Relaxed surfaces of Y3BiO6 (R-3)

Miller indices refer to the conventional cell with roughly a = 9.8 Å, c = 11.6 Å. A slab's termination, or an adsorbate's site, needn't be the most stable one. Unless it was free, the lattice is the bulk crystal's, which may come from another functional.

A (21-31) slab (12 Bi, 72 O and 36 Y atoms), relaxed in HSE06+D4 with the first 61 atoms held:
120
Lattice="13.5521 0 0 -0.4406 15.0133 0 0 0 24.4683" pbc="T T F"
Bi 12.937 14.783 6.162
O 6.786 12.359 6.722
O -0.166 12.875 6.796
O 11.11 14.603 7.055
O 3.994 14.424 7.154
O 10.332 10.785 7.335
O 5.518 4.597 7.429
O 12.278 4.614 7.425
O 5.693 7.997 7.429
O 12.495 7.997 7.421
O 3.486 10.93 7.356
O 9.169 6.673 7.606
O 2.372 6.78 7.622
O 0.678 0.946 7.747
Y 0.19 6.231 7.693
Y 6.926 6.221 7.692
Y 10.366 8.585 7.827
Y 3.569 8.667 7.835
Y 4.991 12.609 7.768
Y 8.217 11.497 7.896
Y 1.458 11.604 7.917
Bi 3.385 4.557 7.981
Bi 10.071 4.57 7.966
Y 11.494 12.474 8.068
Y 2.982 0.376 8.159
Y 9.665 0.416 8.206
O 7.595 0.938 8.383
Y 6.329 2.693 8.408
Y 13.058 2.823 8.406
O 10.751 2.347 8.509
O 3.963 2.414 8.514
O 9.325 13.218 8.699
O 1.12 4.25 8.908
O 7.917 4.259 8.893
O 1.932 13.347 8.918
O 8.651 9.459 9.036
O 1.868 9.611 9.045
O 13.013 11.236 9.146
O 6.373 11.287 9.279
Bi 6.482 8.967 9.456
Bi 13.258 8.967 9.456
O -0.071 6.67 9.785
O 6.705 6.67 9.785
O 4.28 8.372 9.934
O 11.056 8.372 9.934
O 5.144 13.603 10.119
O 11.92 13.603 10.119
O 3.719 4.801 10.223
O 10.496 4.801 10.223
O 5.93 2.108 10.442
O 12.706 2.108 10.442
O 2.626 0.614 10.456
O 9.402 0.614 10.456
Y 0.323 0.143 10.604
Y 7.099 0.143 10.604
Y 3.7 2.525 10.826
Y 10.476 2.525 10.826
Y 1.482 5.401 10.845
Y 8.258 5.401 10.845
Bi 2.947 13.451 10.984
Bi 9.724 13.451 10.984
Y 4.868 6.513 11.134
Y 11.636 6.506 11.112
Y 2.655 9.335 11.155
Y 9.415 9.355 11.156
Y 5.96 11.92 11.309
Y 12.816 11.781 11.382
O 0.413 9.81 11.501
O 3.739 11.154 11.488
O 10.462 11.273 11.515
O 7.145 9.83 11.588
O 7.573 13.367 11.75
O 9.433 7.055 11.949
O 0.755 13.3 11.879
O 2.118 3.544 11.988
O 8.859 3.509 11.983
O 2.641 7.049 11.96
O 13.152 5.125 12.057
O 6.399 5.214 12.073
Bi 6.58 2.777 12.62
Bi 13.447 2.86 12.584
O 13.422 0.524 12.664
O 6.81 0.603 12.816
O 4.623 13.242 12.756
O 4.478 2.244 12.918
O 11.297 2.45 12.951
O 12.074 7.597 13.017
O 5.267 7.643 13.056
O 10.087 13.664 13.269
Y 0.036 9.166 13.507
O 9.178 9.547 13.453
O 2.356 9.591 13.48
Y 6.855 9.083 13.559
O 12.344 10.97 13.574
Y 3.555 11.507 13.711
Y 10.235 11.461 13.735
Y 7.887 14.405 13.859
Y 11.587 0.384 14.049
Y 4.232 14.891 14.05
Y 2.811 3.273 14.062
Y 9.523 3.348 14.069
Bi 3.013 7.339 14.07
Bi 9.837 7.327 14.062
Y 0.82 14.439 14.126
Y 6.196 5.676 14.16
Y 12.978 5.694 14.157
O 3.981 5.192 14.301
O 10.74 5.238 14.32
O 2.697 1.036 14.406
O 5.617 10.824 14.407
O 9.491 1.107 14.518
O 0.673 3.935 14.476
O 7.426 3.932 14.528
O 0.869 7.276 14.491
O 7.683 7.255 14.48
O 2.68 13.237 14.546
O 8.289 12.272 14.835
O 6.014 13.982 15.2
O 12.616 14.582 15.236
Bi 6.535 12.101 15.844

A (21-31) slab with CO added as an adsorbate (12 Bi, 1 C, 73 O and 36 Y atoms), relaxed in HSE06+D4 with the first 61 atoms held:
122
Lattice="13.5521 0 0 -0.4406 15.0133 0 0 0 24.4683" pbc="T T F"
Bi 12.937 14.783 6.162
O 6.786 12.359 6.722
O -0.166 12.875 6.796
O 11.11 14.603 7.055
O 3.994 14.424 7.154
O 10.332 10.785 7.335
O 5.518 4.597 7.429
O 12.278 4.614 7.425
O 5.693 7.997 7.429
O 12.495 7.997 7.421
O 3.486 10.93 7.356
O 9.169 6.673 7.606
O 2.372 6.78 7.622
O 0.678 0.946 7.747
Y 0.19 6.231 7.693
Y 6.926 6.221 7.692
Y 10.366 8.585 7.827
Y 3.569 8.667 7.835
Y 4.991 12.609 7.768
Y 8.217 11.497 7.896
Y 1.458 11.604 7.917
Bi 3.385 4.557 7.981
Bi 10.071 4.57 7.966
Y 11.494 12.474 8.068
Y 2.982 0.376 8.159
Y 9.665 0.416 8.206
O 7.595 0.938 8.383
Y 6.329 2.693 8.408
Y 13.058 2.823 8.406
O 10.751 2.347 8.509
O 3.963 2.414 8.514
O 9.325 13.218 8.699
O 1.12 4.25 8.908
O 7.917 4.259 8.893
O 1.932 13.347 8.918
O 8.651 9.459 9.036
O 1.868 9.611 9.045
O 13.013 11.236 9.146
O 6.373 11.287 9.279
Bi 6.482 8.967 9.456
Bi 13.258 8.967 9.456
O -0.071 6.67 9.785
O 6.705 6.67 9.785
O 4.28 8.372 9.934
O 11.056 8.372 9.934
O 5.144 13.603 10.119
O 11.92 13.603 10.119
O 3.719 4.801 10.223
O 10.496 4.801 10.223
O 5.93 2.108 10.442
O 12.706 2.108 10.442
O 2.626 0.614 10.456
O 9.402 0.614 10.456
Y 0.323 0.143 10.604
Y 7.099 0.143 10.604
Y 3.7 2.525 10.826
Y 10.476 2.525 10.826
Y 1.482 5.401 10.845
Y 8.258 5.401 10.845
Bi 2.947 13.451 10.984
Bi 9.724 13.451 10.984
Y 4.862 6.515 11.128
Y 11.634 6.506 11.109
Y 9.437 9.358 11.147
Y 2.681 9.358 11.156
Y 6.007 11.849 11.283
Y 12.816 11.791 11.398
O 0.432 9.833 11.502
O 7.18 9.816 11.542
O 10.446 11.29 11.502
O 3.871 11.128 11.587
O 7.54 13.358 11.759
O 9.433 7.051 11.95
O 0.759 13.316 11.919
O 8.879 3.536 11.984
O 2.126 3.555 11.987
O 2.646 7.057 11.955
O 13.149 5.125 12.055
O 6.384 5.183 12.067
Bi 6.625 2.812 12.595
Bi 13.449 2.879 12.576
O 13.408 0.539 12.65
O 6.756 0.581 12.804
O 11.306 2.492 12.947
O 4.513 2.341 12.964
O 5.293 7.638 13.035
O 12.079 7.604 13.007
O 3.856 13.516 13.03
O 10.135 13.693 13.238
O 9.177 9.543 13.433
Y 6.876 9.099 13.521
Y 0.024 9.184 13.503
O 2.349 9.571 13.462
O 12.321 10.972 13.555
Y 10.196 11.484 13.738
Y 3.514 11.4 13.789
Y 7.915 14.405 13.842
Y 11.575 0.438 14.032
Y 2.793 3.327 14.071
Y 9.53 3.377 14.076
Bi 3 7.339 14.074
Bi 9.832 7.345 14.063
O 5.699 10.936 14.115
Y 0.785 14.511 14.128
Y 4.772 0.185 14.158
Y 6.188 5.7 14.155
Y 12.966 5.712 14.158
O 3.964 5.231 14.317
O 10.741 5.257 14.336
O 2.696 1.088 14.411
O 9.491 1.154 14.491
O 7.412 3.944 14.507
O 0.668 3.963 14.469
O 0.87 7.282 14.487
O 7.684 7.261 14.481
O 8.301 12.299 14.771
O 2.053 12.774 15.076
O 6.116 14.053 15.105
O 12.631 14.736 15.241
C 3.163 13.228 15.619
Bi 6.451 12.137 15.759
O 3.945 12.241 15.931

A (0001) slab (12 Bi, 72 O and 36 Y atoms), relaxed in r2SCAN:
120
Lattice="9.663 0 0 0 16.7368 0 0 0 26.7618" pbc="T T F"
Bi 9.653 0.023 7.397
O 7.992 0.169 8.622
O 2.032 5.316 8.65
O 0.925 1.338 8.675
O 8.37 3.996 8.703
O 8.933 7.447 8.711
O 0.663 15.274 8.664
O 3.759 12.446 8.939
O 6.599 13.776 8.918
O 4.066 15.589 8.894
Y 5.646 0.407 9.092
O 5.497 6.662 9.14
O 5.904 9.796 9.129
Y 2.416 3.26 9.17
O 3.01 8.66 9.214
Y 1.618 13.042 9.166
Y 7.155 11.538 9.266
Y 6.36 4.713 9.388
Y 0.858 8.884 9.409
O 3.687 1.436 9.509
O 9.092 12.846 9.53
Bi 9.651 5.64 9.64
O 6.474 2.387 9.825
Y 8.698 2.206 9.922
Y 3.432 6.608 9.888
Y 7.062 8.075 9.905
O 8.567 9.914 10.028
Y 3.988 10.439 10.013
O 1.648 10.991 10.032
Y 8.233 14.838 9.96
Y 2.321 16.445 9.954
O 4.186 4.273 10.144
Bi 4.827 13.904 10.078
O 0.926 3.249 10.663
O 6.36 16.043 10.733
O 7.53 5.817 10.79
O 1.219 7.323 10.813
O 2.194 14.271 10.757
O 5.929 11.906 10.953
Bi 4.808 2.598 11.493
Bi 9.587 11.311 11.513
O 1.999 0.009 12.143
O 8.673 1.77 12.173
O 3.655 6.76 12.172
O 6.91 8.182 12.235
O 8.579 14.97 12.178
O 3.979 10.309 12.297
Y 0.905 3.289 12.831
O 5.866 4.049 12.805
O 0.603 9.63 12.824
Y 7.294 5.943 12.926
Y 1.504 7.469 12.933
Y 2.386 14.285 12.933
Y 6.349 15.899 12.909
O 3.146 2.962 13.011
Y 5.75 11.702 13.105
O 1.059 12.507 13.19
O 7.996 11.436 13.285
Bi 0 0 13.381
O 5.487 1.206 13.368
Bi 4.831 8.368 13.381
O 4.176 15.531 13.394
O 1.667 5.301 13.477
O 8.604 4.23 13.572
Y 3.913 5.035 13.657
Y 7.277 2.452 13.829
Y 8.159 9.268 13.829
Y 2.369 10.794 13.836
O 6.517 13.775 13.751
Y 3.314 0.838 13.853
O 9.06 7.107 13.938
Y 8.758 13.448 13.931
O 3.797 12.688 13.957
O 5.684 6.428 14.465
O 2.753 8.555 14.527
O 1.084 1.766 14.584
O 6.008 9.977 14.59
O 0.99 14.967 14.589
O 7.664 16.727 14.619
Bi 0.076 5.426 15.248
Bi 4.855 14.139 15.269
O 3.734 4.831 15.809
O 8.444 9.414 15.949
O 3.303 0.694 16.029
O 7.469 2.466 16.004
O 2.133 10.92 15.972
O 8.737 13.488 16.099
O 5.477 12.464 16.618
Bi 4.836 2.833 16.684
O 8.015 5.746 16.729
Y 5.675 6.298 16.749
O 1.096 6.823 16.733
Y 7.342 0.291 16.808
Y 1.43 1.898 16.802
Y 0.965 14.531 16.84
Y 2.601 8.662 16.857
Y 6.231 10.128 16.874
O 3.189 14.35 16.937
Bi 0.012 11.097 17.122
O 0.571 3.891 17.232
O 5.976 15.301 17.253
Y 8.805 7.853 17.352
Y 3.303 12.023 17.374
Y 2.508 5.199 17.496
O 6.653 8.076 17.548
Y 8.045 3.695 17.596
O 3.759 6.94 17.633
O 4.166 10.075 17.622
Y 7.247 13.476 17.591
Y 4.017 16.329 17.67
O 3.064 2.961 17.844
O 5.904 4.291 17.823
O 5.597 1.148 17.868
O 9 1.463 18.098
O 0.73 9.29 18.051
O 7.631 11.421 18.112
O 1.293 12.741 18.058
O 8.738 15.399 18.087
O 1.671 16.567 18.139
Bi 0.01 16.714 19.365

A (11-20) slab (12 Bi, 72 O and 36 Y atoms), relaxed in r2SCAN with the first 44 atoms held:
120
Lattice="9.4611 0 0 0.4081 13.5174 0 0 0 29.7945" pbc="T T F"
Bi 4.731 0 12.481
Bi 0.102 3.379 12.481
Bi 4.935 6.759 12.481
Bi 0.306 10.138 12.481
O 4.392 2.207 13.125
O 4.596 8.965 13.125
O 0.303 5.566 13.34
O 0.507 12.325 13.34
Y 7.982 0.368 13.388
Y 8.187 7.127 13.388
O 2.867 6.598 13.53
O 3.071 13.357 13.53
O 7.659 2.682 13.684
O 7.863 9.441 13.684
Y 5.764 3.809 13.946
Y 5.968 10.568 13.946
O 6.344 6.019 14.174
O 6.548 12.778 14.174
O 1.129 2.876 14.543
O 1.333 9.634 14.543
Y 2.975 1.681 14.853
Y 1.96 5.078 14.941
Y 3.179 8.439 14.853
Y 2.164 11.837 14.941
O 3.805 3.883 15.252
O 4.009 10.642 15.252
O 8.051 0.74 15.62
O 8.255 7.498 15.62
Y 8.631 2.949 15.848
Y 8.835 9.708 15.848
O 6.737 4.076 16.11
O 6.941 10.835 16.11
O 2.067 0.161 16.264
O 2.271 6.92 16.264
Y 6.413 6.391 16.406
Y 6.617 13.149 16.406
O 4.631 1.193 16.455
O 4.835 7.952 16.455
O 0.543 4.552 16.669
O 0.747 11.311 16.669
Bi 0 0 17.313
Bi 4.833 3.379 17.313
Bi 0.204 6.759 17.313
Bi 5.037 10.138 17.313
Bi 4.178 4.075 7.471
Bi 4.382 10.833 7.471
O 2.696 5.466 7.838
O 2.9 12.225 7.838
O 0.398 2.106 8.432
O 0.602 8.864 8.432
Y 2.069 0.755 8.63
O 2.982 2.798 8.556
Y 2.273 7.514 8.63
O 3.186 9.557 8.556
O 7.319 6.595 8.738
O 7.523 13.353 8.738
Y 1.002 4.126 9.082
Y 1.206 10.884 9.082
O 5.224 4.016 9.224
O 5.428 10.775 9.224
O 0.711 6.326 9.661
O 0.915 13.084 9.661
Y 8.342 1.217 9.754
Y 8.546 7.975 9.754
Y 6.874 5.138 10.14
Y 7.078 11.896 10.14
O 8.53 3.681 10.308
O 8.734 10.44 10.308
O 3.034 0.905 10.642
O 3.238 7.664 10.642
Y 3.909 3.043 10.885
Y 4.113 9.802 10.885
O 2.078 4.183 11.053
O 2.282 10.942 11.053
O 6.85 0.202 11.495
O 7.054 6.961 11.495
Y 1.651 6.415 11.678
Y 1.855 13.174 11.678
O 9.447 1.246 11.858
O 5.324 4.512 11.882
O 9.651 8.005 11.858
O 5.528 11.271 11.882
O 9.12 2.185 17.903
O 9.324 8.943 17.903
Y 3.287 0.337 18.088
O 5.036 5.551 18.088
Y 3.491 7.095 18.088
O 5.24 12.31 18.088
O 7.554 6.646 18.337
O 7.758 13.405 18.337
O 2.893 2.467 18.711
O 3.097 9.225 18.711
Y 0.941 3.743 18.909
O 1.836 5.954 18.934
Y 1.145 10.502 18.909
O 2.04 12.713 18.934
O 5.741 3.001 19.412
O 5.946 9.759 19.412
Y 7.728 1.742 19.748
Y 6.675 5.121 19.742
Y 7.932 8.501 19.748
Y 6.879 11.879 19.742
O 8.448 3.926 19.921
O 8.652 10.685 19.921
Y 3.791 2.993 20.672
Y 3.995 9.752 20.672
O 9.31 0.802 20.816
O 9.514 7.561 20.816
O 2.011 4.122 20.93
O 2.215 10.88 20.93
O 6.29 0.337 20.969
Y 1.65 6.313 21.031
O 6.494 7.096 20.969
Y 1.854 13.072 21.031
O 3.353 0.793 21.34
O 3.557 7.552 21.34
O 5.018 4.746 21.471
O 5.222 11.505 21.471
Bi 5.138 6.582 22.373
Bi 5.342 13.34 22.373

A (21-34) slab (10 Bi, 60 O and 30 Y atoms), relaxed in r2SCAN:
100
Lattice="6.7618 0 0 0.2855 21.5157 0 0 0 25.0877" pbc="T T F"
O 6.159 11.49 7.503
Y 4.862 9.752 7.889
O 4.581 16.964 7.928
Bi 6.757 17.422 8.087
O 1.226 5.816 8.162
Bi 3.204 6.491 8.227
Y 0.558 13.089 8.241
O 6.132 19.466 8.205
O 2.901 8.917 8.359
O 4.108 21.303 8.393
O 6.501 2.227 8.455
O 2.718 13.39 8.501
Y 3.971 19.097 8.488
O 3.543 4.316 8.569
O 5.713 8.062 8.745
Y 2.98 15.665 8.67
Y 6.018 0.128 8.806
O 0.667 15.256 8.783
Y 1.372 3.649 8.876
O 2.138 17.792 8.994
Y 4.842 3.212 9.838
Y 0.228 6.849 9.898
O 4.563 10.591 9.921
O 6.147 13.064 10.096
O 6.638 4.53 10.193
O 2.71 6.812 10.322
Bi 6.799 10.742 10.345
Y 3.859 12.661 10.255
O 1.09 20.883 10.281
O 4.079 15.038 10.383
O 6.451 17.469 10.353
Bi 3.001 0.276 10.459
O 2.5 2.472 10.45
Y 2.939 9.169 10.546
O 3.771 19.347 10.629
O 5.226 1.053 10.692
Y 6.324 15.2 10.791
O 2.122 11.39 11.012
Y 1.542 18.74 10.97
O 0.765 8.76 11.103
O 4.281 4.068 11.926
O 5.835 6.655 11.952
Y 4.94 18.262 12.113
Y 6.754 0.418 12.192
Y 3.605 6.215 12.302
O 1.029 14.452 12.326
O 3.952 8.536 12.387
Bi 6.476 4.523 12.544
O 6.418 11.008 12.469
Bi 3.238 15.281 12.544
O 2.703 17.554 12.51
O 3.773 13.008 12.578
O 6.821 19.553 12.618
O 2.238 0.511 12.701
Y 2.586 2.831 12.785
O 5.447 16.11 12.762
Y 6.199 8.628 12.896
Y 1.537 12.299 12.974
O 0.356 2.391 13.136
O 1.91 4.978 13.162
O 5.425 0.286 13.985
Y 4.934 11.822 14.118
O 4.355 19.172 14.076
Y 6.914 15.361 14.297
O 0.965 7.993 14.396
O 2.705 11.214 14.459
Y 3.538 21.393 14.542
O 3.691 6.574 14.638
Bi 3.19 8.77 14.629
O 6.787 13.093 14.735
O 2.397 15.524 14.705
Bi 6.439 19.82 14.742
O 3.481 2.234 14.765
O 5.386 9.679 14.806
Y 2.617 17.9 14.832
O 6.315 4.516 14.895
O 0.33 17.497 14.992
Y 5.962 2.197 15.19
Y 1.349 5.834 15.25
O 1.913 19.971 15.167
O 4.339 12.769 16.094
Y 4.819 5.397 16.212
O 0.478 0.984 16.342
Y 0.172 8.918 16.282
O 5.81 15.305 16.305
Y 3.496 14.897 16.417
O 2.648 4.73 16.519
O 6.451 6.819 16.632
Y 2.505 11.465 16.599
O 3.758 17.172 16.586
O 3.29 0.129 16.729
O 2.368 9.259 16.695
Y 5.918 17.472 16.846
Bi 2.986 2.555 16.861
O 4.965 3.23 16.926
O 0.345 11.096 16.883
Bi 6.481 13.14 17
O 1.895 13.598 17.16
Y 1.614 20.81 17.199
O 0.317 19.072 17.585

A (12-32) slab (8 Bi, 48 O and 24 Y atoms), relaxed in r2SCAN:
80
Lattice="9.4611 0 0 -0.204 11.7921 0 0 0 25.9911" pbc="T T F"
O 0.855 4.47 7.559
Y 0.863 6.456 7.942
Y 7.803 0.369 8.402
O 8.877 10.319 8.476
O 6.084 1.626 8.619
O 2.572 0.97 8.67
Bi 4.235 11.697 8.675
Y 1.608 2.945 8.858
Bi 4.586 5.9 8.874
O 8.518 6.814 8.947
O 5.326 7.906 9.1
Y 7.323 8.74 9.168
O 6.204 4.613 9.278
O 2.945 10.055 9.316
O 9.356 1.351 9.437
O 6.367 10.743 9.435
O 2.185 6.685 9.506
O 3.425 3.853 9.647
Y 1.107 11.173 9.713
Y 8.099 4.919 10.176
Y 5.322 2.812 10.307
O 0.667 4.029 10.583
Y 3.172 8.347 10.632
O 4.688 0.51 10.816
O 4.432 6.229 11.023
O 7.351 8.806 11.341
O 1.11 9.536 11.317
O 7.26 3.167 11.496
Y 2.534 4.98 11.455
Y 6.1 10.741 11.606
Bi 9.205 1.956 11.703
Bi 0.024 7.726 11.695
O 1.568 0.433 11.788
O 7.712 5.904 12.042
O 4.645 9.097 12.06
O 3.994 3.098 12.288
O 2.039 7.023 12.392
Y 5.978 7.242 12.387
O 7.962 11.785 12.396
Y 3.478 0.87 12.758
Y 0.437 10.666 13.233
Y 7.397 4.294 13.604
O 1.875 4.513 13.599
O 5.209 11.543 13.596
O -0.079 8.437 13.703
O 8.73 2.439 13.931
O 5.663 5.632 13.949
O 2.347 11.103 14.203
Bi 3.891 3.81 14.296
Bi 4.171 9.579 14.288
Y 7.276 0.795 14.385
Y 1.38 6.556 14.536
O 6.116 8.369 14.495
O 6.024 2.73 14.65
O 2.805 2 14.674
O 8.943 5.307 14.968
O 8.687 11.026 15.175
Y 0.742 3.189 15.36
O 3.247 7.507 15.408
Y 8.054 8.724 15.684
Y 5.277 6.617 15.815
Y 2.807 0.363 16.278
O 0.489 7.683 16.344
O 1.729 4.851 16.485
O 7.009 0.792 16.556
O 4.019 10.185 16.554
O 0.97 1.481 16.675
O 7.172 6.923 16.713
Y 6.053 2.796 16.823
O 8.049 3.63 16.891
O 4.857 4.722 17.044
Bi 8.789 5.636 17.117
Y 2.306 8.591 17.133
O 1.342 10.566 17.321
Bi 8.937 11.631 17.316
O 7.291 9.91 17.372
O 4.499 1.217 17.515
Y 5.573 11.167 17.589
Y 3.052 5.08 18.049
O 3.059 7.066 18.432

A (10-10) slab (8 Bi, 48 O and 24 Y atoms), relaxed in r2SCAN:
80
Lattice="9.663 0 0 0 11.4618 0 0 0 26.5497" pbc="T T F"
O 0.752 1.169 8.011
O 8.667 9.161 8.16
O 8.978 4.755 8.316
Y 1.092 9.24 8.418
Y 8.868 2.545 8.613
Y 8.299 6.919 8.68
O 0.829 7.168 8.652
O 6.681 2.513 8.906
Bi 5 3.917 8.856
Bi 4.897 9.327 9.157
O 2.854 10.54 9.265
Y 2.301 1.259 9.423
O 3.204 5.136 9.486
Y 1.05 5.217 9.719
O 6.66 8.213 9.821
O 4.166 2.373 10.093
Y 8.074 10.091 10.078
O 0.785 2.987 10.182
O 8.284 0.815 10.289
O 0.558 9.508 10.457
O 5.77 10.72 10.526
O 5.769 4.831 10.559
O 8.702 6.174 10.689
Y 6.239 1.541 10.82
O 3.96 8.377 10.775
Y 3.973 6.087 11.272
O 2.28 0.772 11.614
Y 2.43 10.062 11.574
O 1.745 6.154 11.776
Bi 9.573 1.801 11.924
Bi 0.034 7.694 12.041
Y 7.332 5.187 12.128
O 7.724 2.983 12.156
O 7.991 9.392 12.189
Y 5.824 8.917 12.316
O 5.786 6.778 12.583
Y 3.311 2.427 12.736
O 5.397 1.579 12.952
O 3.635 4.6 13.037
O 3.824 9.652 13.235
O 1.008 9.451 13.314
O 1.196 3.041 13.513
O 9.098 6.063 13.598
Y 1.52 5.214 13.814
O 8.709 0.864 13.967
Y 8.671 10.186 14.234
Y 7.162 2.454 14.421
O 6.77 4.658 14.393
O 6.503 9.711 14.36
Bi 4.797 11.41 14.509
Bi 4.922 5.84 14.625
O 3.086 1.487 14.774
O 2.552 6.869 14.936
Y 2.402 9.041 14.976
Y 0.858 1.555 15.278
Y 8.255 6.1 15.73
O 0.871 10.726 15.775
O 5.793 1.467 15.861
O 8.725 2.81 15.99
O 8.724 8.383 16.023
O 4.273 9.595 16.093
O 6.21 6.826 16.261
O 4.046 4.654 16.367
O 0.665 5.268 16.457
Y 6.42 9.012 16.472
O 7.834 10.89 16.729
Y 3.781 2.424 16.83
O 1.628 2.505 17.063
Y 2.53 6.382 17.127
O 1.977 8.563 17.285
Bi 9.597 9.776 17.393
O 7.814 5.129 17.644
Bi 9.494 3.725 17.694
O 4.003 0.473 17.898
Y 6.196 0.722 17.869
Y 5.627 5.096 17.936
Y 3.74 9.863 18.132
O 5.517 2.887 18.234
O 5.827 9.942 18.39
O 4.079 6.472 18.539

A (14-50) slab (12 Bi, 72 O and 36 Y atoms), relaxed in r2SCAN with the first 40 atoms held:
120
Lattice="11.4618 0 0 3.8206 14.7605 0 0 0 25.2179" pbc="T T F"
O 9.216 3.286 11.302
O 6.067 4.992 11.392
Y 12.873 7.354 11.386
Y 6.23 9.744 11.518
O 12.245 11.644 11.502
O 3.037 3.018 11.558
O 10.678 7.572 11.639
Y 10.051 11.316 11.564
O 6.067 12 11.606
Bi 7.641 13.706 11.696
Bi 13.372 13.706 11.696
O 5.395 0.652 11.786
Y 1.411 1.335 11.828
O 12.245 5.08 11.752
O 8.425 9.634 11.834
O 10.678 1.007 11.89
Y 5.232 2.908 11.873
Y 10.051 5.298 12.005
O 5.395 7.66 11.999
O 13.708 9.366 12.09
O 9.216 12.775 13.128
Y 9.053 2.082 13.213
O 6.067 14.481 13.219
Y 2.409 4.472 13.345
O 8.425 6.373 13.328
Y 6.23 6.045 13.39
O 2.246 6.728 13.432
O 14.499 12.507 13.384
O 6.858 2.3 13.466
Bi 3.821 8.435 13.522
Bi 9.552 8.435 13.522
O 5.395 10.141 13.612
O 12.245 14.569 13.579
O 4.604 4.362 13.66
O 10.678 10.496 13.716
Y 12.873 10.824 13.654
Y 5.232 12.397 13.699
Y 6.23 0.026 13.831
O 1.575 2.388 13.825
O 9.887 4.094 13.916
O 6.243 13.471 7.788
Bi 11.366 9.704 7.947
O 2.728 2.588 7.951
O 12.489 5.551 8.049
O 10.8 13.579 7.988
O 10.883 0.307 8.115
Y 4.809 2.621 8.097
O 4.62 7.594 8.055
O 10.056 7.703 8.06
Y 10.396 5.59 8.166
Y 2.567 7.089 8.183
Bi 5.951 9.404 8.166
O 12.867 11.262 8.244
Y 8.382 12.971 8.17
Y 1.656 0.687 8.313
Y 13.002 13.482 8.277
O 4.668 0.457 8.426
O 9.426 3.562 8.413
O 4.511 4.582 8.902
O 7.131 11.152 8.931
O 12.846 8.648 9.137
Y 10.173 1.794 9.623
Bi 2.18 4.016 9.63
Y 5.303 12.464 9.553
O 6.884 8.233 9.658
O 10.313 10.078 9.662
O 4.631 10.159 9.721
Y 6.427 0.149 9.751
O 0.793 2.285 9.839
O 6.298 2.404 9.778
Bi 7.775 4.146 9.812
O 8.625 0.151 9.897
O 14.534 12.659 9.907
O 9.251 5.914 10.02
Y 5.187 6.498 10.015
Y 9.139 8.199 10.036
Y 13.804 10.589 10.129
O 3.013 6.597 10.179
O 9.209 12.915 10.207
O 5.795 14.543 10.299
O 5.667 7.598 14.919
O 4.629 0.783 15.039
O 13.715 9.226 15.011
Y 9.119 11.552 15.089
Y 2.454 0.882 15.203
O 9.852 1.466 15.198
Y 13.785 13.942 15.182
O 10.479 7.229 15.321
O 8.389 9.482 15.311
Bi 11.328 3.234 15.406
O 1.343 4.977 15.44
O 6.849 5.095 15.379
Y 12.676 7.231 15.467
O 6.831 11.982 15.497
Bi 5.461 3.364 15.588
Y 8.93 5.587 15.595
O 12.61 12.063 15.556
O 4.578 13.908 15.56
Y 6.159 9.677 15.665
O 10.077 13.492 16.081
O 3.13 2.799 16.316
O 4.331 10.989 16.286
O 9.677 3.818 16.805
O 2.974 6.923 16.792
Y 5.986 6.693 16.905
Y 9.922 8.659 16.941
Y 5.074 0.292 17.034
Y 3.08 9.17 17.048
O 10.056 10.878 16.974
Y 8.707 1.79 17.052
Y 2.832 4.76 17.121
O 8.22 7.073 17.103
Bi 5.51 12.737 17.052
O 6.614 1.829 17.169
O 12.124 8.561 17.23
O 12.868 14.437 17.158
O 6.842 14.547 17.163
O 4.914 4.792 17.267
Bi 11.558 12.436 17.271
O 5.218 8.67 17.43

A (10-11) slab (8 Bi, 48 O and 24 Y atoms), relaxed in r2SCAN:
80
Lattice="6.7618 0 0 0.2855 13.5205 0 0 0 28.8174" pbc="T T F"
Bi 4.042 10.035 7.885
O 5.914 11.178 8.277
Y 5.188 13.243 8.32
O 6.121 4.726 8.448
Y 4.799 6.301 8.372
O 5.455 8.493 8.521
O 3.302 12.034 8.453
O 6.358 1.221 8.555
O 2.879 5.677 8.719
Y 0.385 3.139 9.349
Y 0.396 9.766 9.469
O 2.82 9.545 9.637
O 2.525 2.807 10.085
O 4.804 13.362 10.424
O 4.759 6.45 10.625
Y 2.961 4.977 10.717
Y 3.084 11.86 10.68
Bi 0.017 0.218 10.935
Bi 0.204 6.733 10.88
O 0.893 11.328 10.9
O 0.748 4.648 11.09
O 6.036 2.254 11.305
O 6.216 8.978 11.291
Y 3.973 8.404 11.399
Y 3.741 1.737 11.47
O 2.249 7.004 11.83
O 2.13 0.169 11.869
O 4.202 10.644 12.074
O 4.061 3.893 12.372
Y 6.422 10.741 12.673
Y 6.304 3.964 12.772
O 6.524 6.36 13.027
O 6.632 13.11 13.052
O 3.853 8.159 13.733
O 3.683 1.395 13.787
O 1.127 9.59 13.914
Y 1.487 0.575 13.996
O 1.055 2.846 14.006
Y 1.627 7.34 13.96
Bi 3.343 10.371 14.352
Bi 3.276 3.587 14.466
O 5.564 11.112 14.811
Y 5.132 13.383 14.822
O 5.492 4.368 14.904
Y 4.992 6.618 14.858
O 2.936 12.563 15.031
O 2.766 5.798 15.085
O 6.749 0.847 15.766
O 6.857 7.598 15.79
Y 0.315 9.994 16.045
Y 0.198 3.217 16.145
O 2.558 10.065 16.445
O 2.417 3.314 16.743
O 4.204 0.269 16.948
O 4.37 6.954 16.987
Y 2.878 12.221 17.347
Y 2.646 5.554 17.419
O 0.403 4.98 17.526
O 0.583 11.704 17.512
O 5.871 9.31 17.727
Bi 6.316 0.219 17.883
O 5.726 2.63 17.918
Bi 6.415 7.225 17.937
Y 3.535 2.098 18.138
Y 3.658 8.98 18.1
O 1.86 7.508 18.192
O 1.815 0.596 18.394
O 4.094 11.151 18.733
O 3.799 4.413 19.18
Y 6.223 4.192 19.349
Y 6.234 10.819 19.468
O 3.74 8.281 20.098
O 1.164 5.465 20.297
O 7.022 12.736 20.262
O 3.317 1.923 20.365
Y 1.82 7.657 20.445
O 0.498 9.232 20.369
Y 1.431 0.715 20.497
O 0.705 2.78 20.54
Bi 2.577 3.923 20.933
